Relaxed crystal structures

In4BiAs3 (I-42m), relaxed in r2SCAN+rVV10:
{"group": "I-42m", "cell": {"a": 6.241, "c": 12.453}, "sites": [["In", "8i", 0.2652, 0.2652, 0.1307], ["Bi", "2a", 0, 0, 0], ["As", "2b", 0, 0, 0.5], ["As", "4d", 0, 0.5, 0.25]]}

NaIn4Bi3 (P-3m1), relaxed in r2SCAN+rVV10:
{"group": "P-3m1", "cell": {"a": 4.655, "c": 14.846}, "sites": [["Na", "1a", 0, 0, 0], ["Bi", "2d", "1/3", "2/3", 0.1334], ["In", "2d", "2/3", "1/3", 0.2082], ["In", "2d", "2/3", "1/3", 0.3997], ["Bi", "1b", 0, 0, 0.5]]}

In4BiSb3 (P2/m), relaxed in r2SCAN+rVV10:
{"group": "P2/m", "cell": {"a": 16.101, "b": 4.631, "c": 7.532, "beta": 88.9}, "sites": [["In", "2m", 0.1118, 0, 0.3947], ["In", "2m", 0.3964, 0, 0.8715], ["In", "2n", 0.1546, 0.5, 0.8673], ["In", "2n", 0.3484, 0.5, 0.3615], ["Bi", "2m", 0.059, 0, 0.7658], ["Sb", "2m", 0.4313, 0, 0.2394], ["Sb", "2n", 0.1832, 0.5, 0.2392], ["Sb", "2n", 0.3205, 0.5, 0.7344]]}

CsIn4Bi3 (P-3m1), relaxed in r2SCAN+rVV10:
{"group": "P-3m1", "cell": {"a": 4.714, "c": 16.211}, "sites": [["Cs", "1a", 0, 0, 0], ["Bi", "2d", "1/3", "2/3", 0.1719], ["In", "2d", "2/3", "1/3", 0.2356], ["In", "2d", "2/3", "1/3", 0.4106], ["Bi", "1b", 0, 0, 0.5]]}

CsIn4Bi3 (R-3c), relaxed in r2SCAN+rVV10:
{"group": "R-3c", "cell": {"a": 7.859, "c": 34.278}, "sites": [["Cs", "6b", 0, 0, 0], ["In", "12c", 0, 0, 0.112], ["In", "12c", 0, 0, 0.1949], ["Bi", "18e", 0.7047, 0, 0.25]]}

NaIn4As3 (P-3m1), relaxed in r2SCAN+rVV10:
{"group": "P-3m1", "cell": {"a": 4.194, "c": 14.551}, "sites": [["Na", "1a", 0, 0, 0], ["As", "2d", "1/3", "2/3", 0.1337], ["In", "2d", "2/3", "1/3", 0.2033], ["In", "2d", "2/3", "1/3", 0.3995], ["As", "1b", 0, 0, 0.5]]}

KIn4As3 (P-3m1), relaxed in r2SCAN+rVV10:
{"group": "P-3m1", "cell": {"a": 4.231, "c": 15.167}, "sites": [["K", "1a", 0, 0, 0], ["As", "2d", "1/3", "2/3", 0.1525], ["In", "2d", "2/3", "1/3", 0.2166], ["In", "2d", "2/3", "1/3", 0.4047], ["As", "1b", 0, 0, 0.5]]}

NaIn4As3 (R-3m), relaxed in r2SCAN+rVV10:
{"group": "R-3m", "cell": {"a": 4.18, "c": 43.761}, "sites": [["Na", "3a", 0, 0, 0], ["As", "6c", 0, 0, 0.3779], ["In", "6c", 0, 0, 0.2655], ["In", "6c", 0, 0, 0.2003], ["As", "3b", 0, 0, 0.5]]}

LiIn4As3 (R-3m), relaxed in r2SCAN+rVV10:
{"group": "R-3m", "cell": {"a": 4.148, "c": 42.288}, "sites": [["Li", "3a", 0, 0, 0], ["As", "6c", 0, 0, 0.3722], ["In", "6c", 0, 0, 0.2692], ["In", "6c", 0, 0, 0.2018], ["As", "3b", 0, 0, 0.5]]}

AgIn4As3 (P-3m1), relaxed in r2SCAN+rVV10:
{"group": "P-3m1", "cell": {"a": 4.143, "c": 14.211}, "sites": [["Ag", "1a", 0, 0, 0], ["As", "2d", "1/3", "2/3", 0.1143], ["In", "2d", "2/3", "1/3", 0.1941], ["In", "2d", "2/3", "1/3", 0.3954], ["As", "1b", 0, 0, 0.5]]}
